Relaxed structures from a DFT study of Ni on Si's site at the Si core of the basal 30° Shockley partial in SiC (P63mc)

They can include metastable forms and reference structures, such as a clean host or a free molecule. Learned potentials proposed many of the starting structures, and made any amorphous part.

The defect in the dipole's cell (C448NiSi447, charge +2), relaxed in r2SCAN:
896
Lattice="19.1785 -20.1684 -0.681 18.2296 20.1684 0.7312 0 0 12.3107" pbc="T T T"
C 20.719 -0.31 0.05
C 26.026 -0.266 0.043
C 15.399 -0.33 0.1
Si 11.868 0.264 0.053
Si 17.147 0.312 0.051
C 17.273 -17.956 0.167
Si 20.838 -17.332 0.181
C 20.888 -15.441 0.238
Si 19.117 -14.807 0.247
Si 19.104 -4.729 0.241
C 19.056 -2.832 0.175
C 24.442 -2.794 0.218
Si 15.492 -2.219 0.203
Si 20.818 -2.2 0.159
C 15.555 -15.432 0.267
C 19.141 -12.912 0.283
C 24.502 -12.926 0.311
Si 15.589 -12.284 0.317
Si 20.927 -12.289 0.287
C 15.593 -10.403 0.323
C 20.932 -10.397 0.303
Si 17.37 -9.77 0.301
Si 22.714 -9.764 0.325
C 17.362 -7.878 0.289
C 22.707 -7.859 0.324
Si 15.582 -7.26 0.302
Si 20.918 -7.244 0.291
C 15.563 -5.376 0.278
C 20.898 -5.351 0.256
Si 13.781 -4.756 0.316
Si 24.473 -4.698 0.294
C 13.743 -2.864 0.282
Si 10.249 -2.319 0.339
Si 26.218 -2.152 0.252
C 13.807 -12.902 0.357
C 10.257 -10.396 0.428
C 26.288 -10.403 0.384
Si 12.037 -9.775 0.375
Si 28.071 -9.771 0.447
C 12.033 -7.895 0.358
Si 10.253 -7.287 0.419
Si 26.285 -7.218 0.396
C 10.249 -5.416 0.423
C 26.281 -5.298 0.37
C 28.067 -7.854 0.47
Si 8.479 -4.786 0.496
Si 29.894 -4.703 0.523
C 8.486 -2.908 0.535
C 31.67 -5.345 0.578
C 29.935 -2.795 0.562
Si 4.998 -2.222 0.645
Si 8.667 0.247 0.591
C 3.218 -2.845 0.656
Si 31.761 -2.191 0.65
C 5.072 -0.328 0.743
C 31.915 -0.296 0.766
Si 3.325 0.312 0.767
Si 35.427 0.323 0.805
Si 30.209 0.37 0.822
C 3.425 2.203 0.864
Si 7.051 2.786 0.934
Si 33.752 2.851 0.932
C 8.847 2.114 0.989
C 30.232 2.255 0.987
C 7.09 4.685 0.992
Si 5.304 5.337 0.959
Si 7.112 7.858 1.039
Si 10.698 5.296 1.122
Si 32.027 5.383 1.054
C 10.69 7.212 1.123
Si 28.502 2.938 1.157
C 28.488 4.802 1.168
C 26.709 7.289 1.242
Si 12.472 7.852 1.205
Si 28.487 7.903 1.175
C 12.464 9.756 1.213
Si 24.925 10.399 1.232
C 24.928 12.278 1.225
Si 12.472 12.922 1.237
C 12.498 4.684 1.262
C 23.177 4.756 1.343
Si 16.075 5.351 1.335
Si 26.711 5.416 1.259
C 16.052 7.247 1.287
C 21.382 7.267 1.319
Si 17.826 7.878 1.31
Si 23.151 7.899 1.295
C 17.817 9.767 1.293
C 23.149 9.775 1.271
Si 14.248 10.39 1.259
Si 19.595 10.401 1.295
C 14.251 12.294 1.274
C 19.602 12.294 1.298
Si 17.826 12.916 1.303
Si 23.158 12.909 1.27
C 17.85 14.807 1.329
C 23.173 14.791 1.298
Si 16.081 15.438 1.322
Si 21.409 15.431 1.331
C 14.342 2.19 1.433
C 24.981 2.266 1.354
Si 12.524 2.785 1.36
Si 17.914 2.839 1.445
Si 23.208 2.876 1.406
C 17.865 4.727 1.371
Si 21.397 5.379 1.36
C 16.128 17.336 1.374
Si 17.924 17.964 1.398
C 19.706 2.216 1.454
C 18.002 19.859 1.473
C 18.065 -0.321 1.597
C 23.372 -0.289 1.59
Si 14.453 0.298 1.612
Si 19.808 0.323 1.568
Si 25.105 0.393 1.562
C 19.932 -17.959 1.705
Si 18.172 -17.327 1.719
C 16.396 -2.846 1.743
C 21.736 -2.818 1.719
Si 18.15 -2.21 1.702
Si 23.504 -2.178 1.724
C 12.665 -0.352 1.701
C 18.216 -15.439 1.779
Si 16.452 -14.802 1.809
Si 21.795 -14.815 1.788
C 16.472 -12.912 1.846
C 21.819 -12.915 1.823
Si 18.255 -12.288 1.828
Si 23.607 -12.295 1.848
C 18.26 -10.4 1.838
Si 20.039 -9.767 1.839
C 14.694 -7.882 1.849
C 20.031 -7.87 1.83
Si 18.247 -7.252 1.822
C 18.226 -5.364 1.79
C 23.584 -5.33 1.834
Si 16.44 -4.739 1.8
Si 21.781 -4.717 1.79
Si 12.829 -2.235 1.813
Si 12.926 -12.273 1.909
C 12.927 -10.4 1.905
C 23.61 -10.395 1.869
Si 14.703 -9.77 1.865
Si 25.393 -9.763 1.914
C 25.388 -7.847 1.923
Si 12.913 -7.266 1.885
Si 23.597 -7.232 1.868
C 12.894 -5.381 1.871
Si 11.113 -4.759 1.946
Si 27.187 -4.662 1.917
C 27.194 -2.712 1.851
Si 9.364 -9.776 1.977
C 9.362 -7.903 1.964
Si 7.589 -7.277 2.023
Si 28.965 -7.228 2.025
C 7.597 -5.403 2.045
C 28.972 -5.313 2.034
C 11.068 -2.834 1.953
Si 5.838 -4.75 2.103
Si 32.582 -4.722 2.138
Si 7.665 -2.26 2.116
Si 29.036 -2.149 2.083
C 5.875 -2.857 2.159
C 32.628 -2.821 2.193
Si 2.348 -2.209 2.205
Si 34.435 -2.201 2.239
C 7.826 -0.368 2.194
C 2.417 -0.314 2.282
C 29.318 -0.252 2.281
C 34.526 -0.305 2.333
Si 0.667 0.319 2.299
Si 6.026 0.286 2.272
Si 32.781 0.335 2.35
Ni 27.593 0.421 2.435
C 6.125 2.174 2.44
Si 4.345 2.819 2.421
C 32.856 2.222 2.465
Si 31.118 2.877 2.532
C 4.395 4.713 2.481
Si 9.781 2.726 2.62
C 9.792 4.645 2.625
C 31.131 4.755 2.598
Si 8.002 5.308 2.557
C 8.008 7.222 2.583
C 27.598 2.336 2.691
Si 29.377 5.417 2.687
C 29.376 7.288 2.703
Si 9.793 7.848 2.651
C 9.787 9.757 2.676
Si 11.569 10.391 2.741
C 25.826 4.783 2.817
Si 13.394 5.329 2.803
C 13.375 7.232 2.761
C 24.043 7.28 2.832
Si 15.153 7.867 2.813
Si 25.816 7.904 2.785
C 15.143 9.762 2.805
C 20.484 9.772 2.833
C 25.815 9.773 2.763
Si 16.924 10.396 2.829
Si 22.26 10.404 2.814
C 11.568 12.304 2.763
C 16.93 12.293 2.838
C 22.267 12.29 2.812
Si 15.152 12.916 2.822
Si 20.494 12.916 2.837
C 15.175 14.811 2.847
C 11.608 2.135 2.901
Si 25.836 2.908 2.859
C 15.191 4.714 2.875
C 20.525 4.738 2.911
Si 18.74 5.364 2.902
Si 24.047 5.399 2.863
C 18.72 7.257 2.857
Si 20.49 7.889 2.854
C 20.515 14.802 2.864
Si 18.748 15.436 2.877
C 18.792 17.331 2.93
C 17.039 2.206 2.993
C 22.353 2.232 2.967
Si 15.238 2.824 2.961
Si 20.568 2.852 2.979
C 15.407 -0.335 3.145
C 20.709 -0.311 3.131
Si 17.151 0.311 3.109
Si 22.447 0.341 3.101
C 17.273 -17.956 3.248
Si 20.815 -2.201 3.238
C 25.973 -0.22 3.18
Si 20.839 -17.332 3.257
C 15.555 -15.433 3.346
C 20.889 -15.442 3.316
Si 19.118 -14.807 3.324
C 20.897 -5.352 3.334
Si 19.103 -4.729 3.319
C 13.744 -2.868 3.339
C 19.053 -2.833 3.256
C 24.448 -2.778 3.296
Si 15.492 -2.223 3.268
Si 26.237 -2.118 3.341
Si 11.793 0.254 3.301
C 13.807 -12.904 3.436
C 19.142 -12.912 3.361
C 24.5 -12.923 3.388
Si 15.589 -12.285 3.394
Si 20.928 -12.289 3.364
C 15.593 -10.404 3.398
C 20.932 -10.397 3.38
Si 17.37 -9.771 3.378
Si 22.714 -9.764 3.403
C 12.033 -7.896 3.435
C 17.362 -7.879 3.365
C 22.706 -7.86 3.401
Si 15.582 -7.261 3.379
Si 20.917 -7.245 3.369
C 15.564 -5.377 3.353
C 26.281 -5.299 3.444
Si 13.782 -4.758 3.389
Si 24.478 -4.692 3.371
C 10.257 -10.396 3.507
C 26.288 -10.403 3.461
Si 12.037 -9.775 3.451
Si 28.071 -9.771 3.525
C 28.067 -7.853 3.547
Si 10.253 -7.288 3.487
Si 26.284 -7.218 3.471
C 10.248 -5.419 3.494
Si 8.476 -4.791 3.585
Si 29.89 -4.698 3.597
C 8.474 -2.919 3.645
C 29.925 -2.782 3.641
Si 10.229 -2.317 3.6
C 31.667 -5.342 3.655
C 3.219 -2.844 3.728
Si 5 -2.222 3.714
Si 31.749 -2.185 3.732
C 5.082 -0.327 3.786
Si 3.33 0.312 3.824
Si 8.595 0.261 3.84
C 31.857 -0.289 3.868
Si 35.425 0.323 3.889
Si 30.118 0.379 3.877
C 3.428 2.202 3.938
Si 7.037 2.802 4.019
Si 33.751 2.85 4.012
Si 5.301 5.342 4.037
C 8.812 2.138 4.085
C 30.217 2.249 4.071
C 7.083 4.695 4.072
Si 32.026 5.381 4.132
Si 7.112 7.858 4.116
C 10.22 -0.508 4.163
Si 28.492 2.926 4.194
C 28.481 4.79 4.235
Si 10.7 5.296 4.196
C 10.691 7.212 4.199
C 12.504 4.689 4.333
Si 26.708 5.416 4.328
C 26.709 7.288 4.318
Si 12.472 7.852 4.283
Si 28.486 7.904 4.252
C 12.464 9.756 4.29
C 23.149 9.775 4.348
Si 14.247 10.391 4.336
Si 24.925 10.4 4.309
C 24.929 12.279 4.301
Si 12.471 12.923 4.315
Si 23.158 12.909 4.346
C 24.974 2.271 4.437
Si 12.537 2.796 4.431
C 17.863 4.726 4.449
C 23.176 4.759 4.421
Si 16.073 5.35 4.414
Si 21.395 5.381 4.436
C 16.051 7.247 4.365
C 21.382 7.268 4.397
Si 17.825 7.878 4.387
Si 23.151 7.899 4.371
C 17.816 9.767 4.371
Si 19.594 10.401 4.373
C 14.25 12.295 4.352
C 19.602 12.294 4.376
Si 17.826 12.916 4.381
C 17.85 14.806 4.407
C 23.173 14.791 4.371
Si 16.08 15.438 4.401
Si 21.41 15.432 4.406
C 14.359 2.191 4.505
C 19.703 2.216 4.534
Si 17.911 2.837 4.524
Si 23.2 2.881 4.484
C 16.128 17.335 4.454
Si 17.923 17.964 4.478
Si 19.797 0.322 4.649
Si 25.037 0.395 4.612
C 18 19.859 4.557
C 18.046 -0.32 4.678
C 23.338 -0.294 4.684
Si 14.538 0.297 4.675
C 19.935 -17.96 4.782
Si 18.174 -17.327 4.797
C 16.385 -2.843 4.821
C 21.734 -2.821 4.796
Si 18.143 -2.21 4.781
Si 23.498 -2.182 4.803
C 12.849 -0.368 4.758
C 18.217 -15.439 4.857
Si 16.453 -14.801 4.886
Si 21.792 -14.81 4.867
C 16.471 -12.911 4.924
C 21.818 -12.913 4.901
Si 18.255 -12.287 4.906
Si 23.607 -12.295 4.926
C 18.26 -10.4 4.916
C 23.61 -10.395 4.948
Si 14.707 -9.777 4.943
Si 20.039 -9.767 4.917
C 14.705 -7.895 4.927
C 20.03 -7.87 4.908
Si 18.245 -7.252 4.899
Si 23.597 -7.233 4.944
C 12.928 -5.42 4.948
C 18.223 -5.363 4.868
C 23.584 -5.33 4.908
Si 16.435 -4.738 4.879
Si 21.78 -4.719 4.867
C 27.194 -2.732 4.928
Si 12.874 -2.262 4.887
Si 12.924 -12.276 4.986
C 12.926 -10.402 4.982
Si 25.393 -9.764 4.991
C 9.365 -7.895 5.042
C 25.388 -7.848 5
Si 12.93 -7.287 4.963
Si 11.154 -4.839 5.02
Si 27.184 -4.671 4.991
C 11.168 -3.01 5.023
Si 9.365 -9.772 5.055
Si 7.588 -7.278 5.103
Si 28.966 -7.229 5.101
C 7.59 -5.407 5.125
C 28.972 -5.313 5.111
Si 5.828 -4.756 5.181
Si 32.58 -4.722 5.215
C 5.843 -2.871 5.238
Si 7.602 -2.252 5.197
Si 29.023 -2.174 5.173
C 32.624 -2.822 5.27
Si 2.355 -2.209 5.283
Si 34.431 -2.201 5.317
C 7.615 -0.359 5.294
C 2.437 -0.313 5.359
C 29.167 -0.27 5.386
C 34.512 -0.305 5.411
Si 0.677 0.318 5.376
Si 5.929 0.303 5.363
Si 32.764 0.335 5.424
C 6.101 2.188 5.52
C 32.849 2.221 5.543
Si 4.335 2.832 5.501
Si 27.563 0.527 5.586
Si 31.111 2.874 5.605
C 4.389 4.721 5.559
Si 8.003 5.309 5.633
Si 9.8 2.739 5.687
C 9.797 4.653 5.702
C 31.127 4.75 5.676
C 8.008 7.222 5.66
Si 9.793 7.847 5.728
C 27.591 2.326 5.763
Si 29.372 5.407 5.761
C 13.374 7.23 5.839
C 29.373 7.28 5.78
C 9.787 9.756 5.754
C 25.816 9.775 5.84
Si 11.569 10.391 5.819
C 11.568 12.304 5.84
C 10.245 -0.516 5.902
Si 25.823 2.937 5.93
C 25.824 4.792 5.894
Si 13.392 5.326 5.884
Si 24.045 5.405 5.94
C 18.72 7.257 5.934
C 24.043 7.283 5.91
Si 15.152 7.866 5.891
Si 20.49 7.889 5.932
Si 25.816 7.905 5.862
C 15.142 9.761 5.883
C 20.485 9.772 5.911
Si 16.924 10.396 5.906
Si 22.261 10.405 5.891
C 16.929 12.293 5.915
C 22.268 12.292 5.889
Si 15.151 12.916 5.9
Si 20.495 12.916 5.915
C 15.174 14.811 5.924
C 20.517 14.803 5.942
C 11.638 2.154 5.961
C 22.353 2.233 6.048
Si 15.234 2.823 6.043
C 15.19 4.713 5.956
C 20.526 4.738 5.989
Si 18.741 5.364 5.98
Si 18.75 15.437 5.955
C 18.796 17.332 6.008
C 17.036 2.207 6.076
Si 20.567 2.853 6.059
C 20.706 -0.312 6.214
C 26.049 -0.26 6.204
Si 11.869 0.264 6.208
Si 17.146 0.312 6.208
Si 22.44 0.343 6.186
C 17.27 -17.956 6.324
Si 20.839 -17.331 6.336
C 19.054 -2.834 6.332
Si 20.815 -2.201 6.316
C 15.398 -0.33 6.256
C 15.553 -15.433 6.423
C 20.889 -15.441 6.394
Si 19.118 -14.806 6.402
C 19.142 -12.912 6.439
Si 20.928 -12.289 6.442
C 17.362 -7.879 6.444
Si 20.917 -7.245 6.446
C 15.563 -5.376 6.434
C 20.898 -5.352 6.411
Si 19.103 -4.73 6.396
Si 24.473 -4.7 6.449
C 13.743 -2.864 6.437
C 24.445 -2.792 6.372
Si 15.492 -2.219 6.359
Si 26.226 -2.16 6.408
C 13.806 -12.905 6.513
C 24.502 -12.926 6.466
Si 15.588 -12.285 6.473
C 15.592 -10.404 6.478
C 20.933 -10.396 6.458
C 26.288 -10.403 6.539
Si 12.036 -9.775 6.53
Si 17.37 -9.771 6.457
Si 22.714 -9.764 6.48
C 12.033 -7.896 6.513
C 22.707 -7.859 6.478
Si 15.582 -7.261 6.457
Si 26.284 -7.221 6.549
C 26.279 -5.304 6.521
Si 13.781 -4.756 6.472
Si 10.25 -2.319 6.495
C 10.257 -10.398 6.583
Si 28.071 -9.772 6.602
C 28.067 -7.853 6.625
Si 10.253 -7.286 6.574
C 10.249 -5.416 6.579
C 31.667 -5.344 6.733
Si 8.479 -4.786 6.651
Si 29.89 -4.704 6.678
C 8.486 -2.908 6.69
C 29.923 -2.791 6.722
Si 8.667 0.247 6.746
C 3.219 -2.845 6.811
Si 4.999 -2.222 6.8
Si 31.745 -2.194 6.81
C 5.073 -0.328 6.898
C 31.836 -0.294 6.941
Si 3.327 0.312 6.922
Si 35.42 0.323 6.962
Si 30.112 0.376 6.976
C 3.426 2.203 7.019
C 8.848 2.114 7.144
C 30.205 2.244 7.146
Si 7.051 2.787 7.089
Si 33.748 2.85 7.088
C 7.09 4.685 7.148
Si 5.305 5.338 7.114
Si 32.024 5.38 7.209
Si 7.112 7.858 7.194
Si 28.492 2.93 7.284
C 28.474 4.783 7.317
Si 10.698 5.296 7.277
C 10.69 7.212 7.278
Si 28.485 7.902 7.329
C 12.498 4.684 7.417
Si 26.704 5.419 7.41
C 16.052 7.248 7.442
C 26.708 7.289 7.396
Si 12.472 7.852 7.361
Si 23.151 7.9 7.45
C 12.464 9.756 7.368
C 17.817 9.767 7.449
C 23.149 9.775 7.426
Si 14.247 10.39 7.414
Si 24.925 10.399 7.387
C 14.25 12.294 7.429
C 24.928 12.278 7.38
Si 12.471 12.922 7.393
Si 23.158 12.909 7.425
C 24.996 2.268 7.51
Si 12.523 2.785 7.515
C 17.865 4.727 7.527
C 23.181 4.757 7.498
Si 16.075 5.351 7.491
Si 21.397 5.379 7.515
C 21.383 7.267 7.474
Si 17.826 7.878 7.465
Si 19.595 10.401 7.45
C 19.602 12.294 7.453
Si 17.826 12.916 7.458
C 17.85 14.806 7.484
C 23.173 14.791 7.453
Si 16.08 15.438 7.478
Si 21.41 15.431 7.486
C 16.127 17.336 7.53
C 14.341 2.19 7.589
C 19.706 2.217 7.612
Si 17.913 2.839 7.602
Si 23.208 2.878 7.561
Si 17.922 17.964 7.554
C 17.997 19.86 7.63
C 23.383 -0.293 7.746
Si 19.804 0.323 7.729
Si 25.096 0.396 7.678
C 18.062 -0.321 7.756
Si 14.452 0.298 7.768
C 19.932 -17.958 7.859
Si 18.173 -17.325 7.872
C 18.217 -15.437 7.933
Si 21.795 -14.814 7.944
C 18.226 -5.364 7.946
Si 21.781 -4.719 7.945
C 16.396 -2.847 7.898
C 21.738 -2.818 7.874
Si 18.15 -2.21 7.859
Si 23.507 -2.187 7.879
C 12.665 -0.353 7.857
Si 16.453 -14.8 7.962
C 16.472 -12.911 8.001
C 21.819 -12.915 7.978
Si 18.255 -12.287 7.983
Si 23.607 -12.295 8.003
C 18.26 -10.4 7.994
C 23.61 -10.395 8.025
Si 14.702 -9.771 8.021
Si 20.04 -9.767 7.994
C 14.694 -7.882 8.005
C 20.031 -7.87 7.986
Si 12.913 -7.267 8.041
Si 18.247 -7.252 7.977
Si 23.597 -7.235 8.022
C 12.894 -5.381 8.026
C 23.583 -5.333 7.987
Si 16.44 -4.74 7.956
C 27.191 -2.738 8.004
Si 12.828 -2.235 7.969
Si 12.924 -12.276 8.063
C 12.925 -10.403 8.06
Si 9.364 -9.777 8.132
Si 25.393 -9.764 8.069
C 9.362 -7.903 8.119
C 25.388 -7.849 8.078
Si 11.113 -4.759 8.101
Si 27.184 -4.678 8.069
C 11.068 -2.834 8.109
Si 7.589 -7.277 8.179
Si 28.966 -7.231 8.18
C 7.598 -5.403 8.2
C 28.972 -5.316 8.191
Si 5.838 -4.75 8.258
Si 32.58 -4.724 8.293
C 5.875 -2.857 8.314
C 32.624 -2.821 8.347
Si 7.665 -2.26 8.271
Si 29.018 -2.184 8.255
C 7.827 -0.368 8.349
Si 2.349 -2.209 8.36
Si 34.431 -2.202 8.393
C 2.419 -0.314 8.436
Si 6.026 0.286 8.428
C 29.156 -0.272 8.472
C 34.508 -0.305 8.484
Si 0.669 0.32 8.451
Si 32.758 0.336 8.501
C 6.126 2.174 8.595
C 32.845 2.221 8.619
Si 4.346 2.82 8.576
C 4.395 4.713 8.636
Si 31.108 2.874 8.689
Si 8.001 5.308 8.712
C 8.008 7.222 8.738
Si 9.781 2.726 8.775
C 9.792 4.645 8.78
C 31.125 4.75 8.752
Si 29.369 5.406 8.843
Si 9.793 7.847 8.806
C 9.787 9.756 8.832
Si 27.612 0.534 8.889
C 27.596 2.327 8.862
C 13.375 7.232 8.916
C 29.372 7.279 8.857
Si 25.815 7.904 8.941
C 25.815 9.773 8.918
Si 11.569 10.39 8.897
C 11.568 12.303 8.918
Si 25.824 2.935 9.022
C 15.191 4.714 9.031
C 25.825 4.79 8.974
Si 13.394 5.329 8.958
Si 24.046 5.404 9.02
C 18.721 7.256 9.012
C 24.043 7.281 8.988
Si 15.153 7.867 8.968
Si 20.491 7.888 9.01
C 15.142 9.761 8.96
C 20.485 9.772 8.989
Si 16.924 10.396 8.984
Si 22.26 10.404 8.969
C 16.929 12.293 8.993
C 22.267 12.29 8.967
Si 15.152 12.915 8.977
Si 20.494 12.916 8.993
C 15.174 14.81 9.002
C 20.515 14.802 9.019
Si 18.749 15.436 9.032
C 11.608 2.135 9.057
C 17.038 2.206 9.149
C 22.362 2.231 9.123
Si 15.237 2.824 9.117
Si 20.572 2.851 9.136
C 20.528 4.737 9.067
Si 18.742 5.363 9.058
C 18.793 17.33 9.084
C 15.406 -0.335 9.301
C 20.72 -0.31 9.287
C 26.058 -0.266 9.286
Si 17.149 0.311 9.266
Si 22.463 0.341 9.26
C 17.272 -17.955 9.398
Si 20.84 -17.332 9.412
C 19.056 -2.832 9.411
Si 15.492 -2.223 9.424
Si 20.818 -2.2 9.394
C 15.554 -15.431 9.498
C 20.889 -15.441 9.471
Si 19.118 -14.807 9.479
C 19.142 -12.912 9.516
C 24.5 -12.923 9.544
Si 15.589 -12.284 9.548
Si 20.928 -12.289 9.519
C 20.933 -10.397 9.535
Si 17.37 -9.77 9.534
C 17.362 -7.878 9.52
Si 15.582 -7.261 9.535
Si 20.918 -7.245 9.524
C 15.564 -5.377 9.508
C 20.898 -5.351 9.489
Si 13.782 -4.759 9.544
Si 19.104 -4.729 9.475
Si 24.474 -4.702 9.527
C 13.744 -2.868 9.494
C 24.447 -2.793 9.45
Si 26.23 -2.168 9.491
Si 11.793 0.254 9.457
C 13.807 -12.903 9.589
C 15.592 -10.403 9.553
C 26.288 -10.403 9.617
Si 12.037 -9.775 9.606
Si 22.714 -9.765 9.558
C 12.033 -7.896 9.59
C 22.707 -7.861 9.557
Si 10.253 -7.288 9.642
Si 26.284 -7.222 9.628
C 10.248 -5.419 9.649
C 26.28 -5.304 9.601
C 10.257 -10.397 9.661
Si 28.071 -9.772 9.68
C 28.067 -7.855 9.703
Si 8.476 -4.792 9.74
C 31.667 -5.344 9.811
Si 29.89 -4.703 9.759
C 8.474 -2.919 9.801
C 29.923 -2.788 9.803
Si 10.229 -2.317 9.755
C 3.219 -2.844 9.883
Si 5 -2.222 9.869
Si 31.746 -2.194 9.888
C 5.082 -0.327 9.941
C 31.841 -0.293 10.02
Si 3.33 0.312 9.978
Si 8.595 0.261 9.996
Si 35.429 0.324 10.035
Si 30.118 0.381 10.095
C 3.428 2.202 10.093
C 8.812 2.138 10.24
C 30.208 2.25 10.23
Si 7.037 2.802 10.174
Si 33.752 2.853 10.163
C 7.082 4.695 10.227
Si 5.301 5.342 10.193
C 10.219 -0.508 10.318
Si 32.026 5.383 10.285
Si 7.112 7.858 10.272
Si 28.49 2.931 10.401
C 28.477 4.786 10.4
Si 10.7 5.296 10.352
C 10.691 7.212 10.354
Si 12.472 7.852 10.438
Si 28.486 7.903 10.407
C 12.464 9.755 10.446
C 12.503 4.689 10.488
Si 26.706 5.419 10.493
C 16.051 7.246 10.52
C 26.708 7.289 10.474
Si 17.825 7.878 10.543
Si 23.151 7.9 10.528
C 17.817 9.767 10.526
C 23.149 9.776 10.504
Si 14.247 10.39 10.492
Si 19.595 10.401 10.528
Si 24.925 10.4 10.464
C 14.251 12.294 10.507
C 19.602 12.293 10.531
C 24.929 12.279 10.457
Si 12.471 12.922 10.471
Si 17.827 12.916 10.536
Si 23.158 12.909 10.501
C 23.173 14.791 10.526
C 25.001 2.263 10.593
Si 12.536 2.796 10.587
Si 23.214 2.875 10.642
C 17.864 4.726 10.604
C 23.182 4.755 10.577
Si 16.074 5.349 10.569
Si 21.399 5.378 10.593
C 21.384 7.266 10.552
C 17.85 14.806 10.562
Si 16.081 15.438 10.555
Si 21.41 15.432 10.561
C 16.129 17.335 10.606
Si 17.924 17.964 10.631
C 14.358 2.191 10.661
C 19.705 2.216 10.688
Si 17.912 2.837 10.679
C 18.002 19.86 10.706
C 18.05 -0.32 10.833
C 23.387 -0.291 10.819
Si 14.537 0.298 10.83
Si 19.803 0.322 10.803
Si 25.111 0.388 10.78
C 19.935 -17.96 10.936
Si 18.174 -17.327 10.95
Si 18.145 -2.209 10.936
C 12.849 -0.367 10.914
C 18.217 -15.439 11.011
Si 16.453 -14.801 11.04
Si 21.792 -14.811 11.022
C 18.224 -5.363 11.023
Si 16.436 -4.738 11.034
Si 21.782 -4.719 11.023
C 16.386 -2.842 10.976
C 21.74 -2.818 10.951
Si 12.874 -2.262 11.042
Si 23.507 -2.184 10.957
C 16.471 -12.91 11.079
C 21.818 -12.913 11.057
Si 12.925 -12.274 11.141
Si 18.255 -12.287 11.061
Si 23.607 -12.295 11.082
C 12.927 -10.4 11.138
C 18.26 -10.4 11.071
C 23.61 -10.395 11.103
Si 14.708 -9.777 11.098
Si 20.039 -9.767 11.072
Si 25.394 -9.764 11.148
C 14.705 -7.895 11.082
C 20.03 -7.87 11.064
Si 12.93 -7.287 11.118
Si 18.246 -7.252 11.055
Si 23.597 -7.234 11.1
C 12.928 -5.42 11.104
C 23.583 -5.334 11.065
Si 27.186 -4.673 11.149
C 27.193 -2.734 11.084
Si 9.366 -9.773 11.21
C 9.365 -7.895 11.197
C 25.388 -7.848 11.157
Si 11.153 -4.839 11.176
C 11.168 -3.01 11.178
Si 7.588 -7.278 11.258
Si 28.966 -7.231 11.258
C 7.59 -5.407 11.281
C 28.972 -5.318 11.269
Si 5.828 -4.756 11.336
Si 29.024 -2.163 11.341
Si 32.583 -4.725 11.37
C 5.843 -2.871 11.394
C 32.631 -2.824 11.42
Si 7.602 -2.252 11.353
Si 2.355 -2.209 11.437
C 7.615 -0.359 11.449
Si 34.436 -2.202 11.468
C 2.437 -0.313 11.513
Si 0.677 0.318 11.529
Si 5.929 0.303 11.519
C 29.167 -0.258 11.578
C 34.531 -0.305 11.552
Si 32.792 0.339 11.569
C 6.101 2.188 11.675
C 32.857 2.225 11.691
Si 4.335 2.832 11.657
C 4.388 4.721 11.714
Si 9.8 2.739 11.843
Si 31.121 2.883 11.767
C 31.131 4.758 11.827
Si 8.003 5.309 11.789
C 8.008 7.222 11.816
C 9.797 4.653 11.857
Si 29.375 5.413 11.921
C 29.375 7.285 11.934
Si 9.793 7.847 11.884
C 9.787 9.756 11.909
C 27.602 2.336 11.957
Si 13.392 5.326 12.039
C 13.374 7.23 11.995
Si 15.152 7.866 12.046
Si 25.816 7.905 12.02
C 15.142 9.761 12.038
C 25.817 9.775 11.996
Si 11.569 10.391 11.974
Si 22.261 10.404 12.047
C 11.568 12.303 11.996
C 22.268 12.292 12.045
C 10.245 -0.516 12.057
C 11.638 2.154 12.116
Si 25.836 2.93 12.104
C 15.19 4.713 12.111
C 20.527 4.737 12.144
C 25.826 4.79 12.053
Si 18.742 5.364 12.135
Si 24.048 5.403 12.099
C 18.721 7.257 12.09
C 24.043 7.282 12.066
Si 20.491 7.888 12.088
C 20.485 9.772 12.066
Si 16.924 10.395 12.062
C 16.93 12.293 12.071
Si 15.152 12.915 12.055
Si 20.495 12.916 12.07
C 15.176 14.81 12.079
C 20.517 14.803 12.097
Si 18.75 15.437 12.11
C 17.037 2.206 12.23
C 22.358 2.231 12.197
Si 15.234 2.823 12.197
Si 20.571 2.851 12.211
C 18.796 17.332 12.162
Si 22.462 0.341 12.333
Si 27.673 0.54 12.32
